Computed properties of Li3TaS3Te (R3m)

This crystal was modelled from Cu3TaS3Te (R3m; itself a constructed crystal) by replacing Cu by Li.

How was it computed?
VASP relaxed the cell in PBEsol, with PBE PAW potentials (Li_sv, S, Te, Ta_pv), a 520 eV cutoff, Gaussian smearing of 0.02 eV. A copy was also relaxed with the hybrid HSE06 (VASP) and the machine-learned potential MACE-MPA-0.

Computing times, on virtual CPUs of a shared Intel Xeon server
Method | k-points | One run
PBEsol (VASP) | 5×5×5 | 72 s on 1 CPU
r2SCAN (VASP) | 5×5×5 | 6.1 min on 1 CPU
TASK (VASP) | 5×5×5 | 5.7 min on 1 CPU
HSE06 (VASP) | 3×3×3 | 76 s on 8 CPUs
MACE-MPA-0 | n/a | under 1 s on 1 CPU
One run is the wall time to compute the 8-atom cell from scratch, at fixed geometry with those k-points, plus any analysis of its bands, orbitals and charges, which differs between methods. Semilocal runs correct the energies, forces and stresses of HSE06 (VASP) for a coarse k-mesh, and a single run's time leaves them out.

Spin-orbit coupling is left out of the properties listed below, though the crystal holds Te. The formation energy's elemental references include the S8 molecule. The HSE06 k-mesh is coarse, which can put its gap about 0.05 eV off.

Where are the atoms?
data_Li3TaS3Te
_symmetry_space_group_name_H-M 'R3m'
_symmetry_Int_Tables_number 160
_cell_length_a 8.919
_cell_length_b 8.919
_cell_length_c 9.976
_cell_angle_alpha 90
_cell_angle_beta 90
_cell_angle_gamma 120
loop_
_atom_site_label
_atom_site_fract_x
_atom_site_fract_y
_atom_site_fract_z
S1 0.2744 0.1372 0.0922
Li1 0.3472 0.1736 0.3317
Te1 0 0 0.4346
Ta1 0 0 0.173

What does the calculation predict?
Property | Method and value
Band gap (eV) | PBEsol gives 2.57, HSE06 gives 3.51
Formation energy (eV/atom) | PBEsol gives −1.018, HSE06 gives −1.170, MACE-MPA-0 gives −1.085
Volume per atom (Å³) | PBEsol gives 28.63, HSE06 gives 29.77, MACE-MPA-0 gives 30.60
Mean static permittivity | PBEsol gives 4.4
Bulk modulus (GPa) | PBEsol gives 11, MACE-MPA-0 gives 14
Harmonic-mean hole mass (m_e) | PBEsol gives 1.71, HSE06 gives 1.74

In PBEsol the gap is indirect; the valence edge is mainly Te p and S p; the conduction edge is mainly Ta d. The hybrid M08-HX in the program VASP has no result, as it failed a test of convergence.

What is known of its stability?
At 0 K, PBEsol finds no imaginary vibration at the zone centre.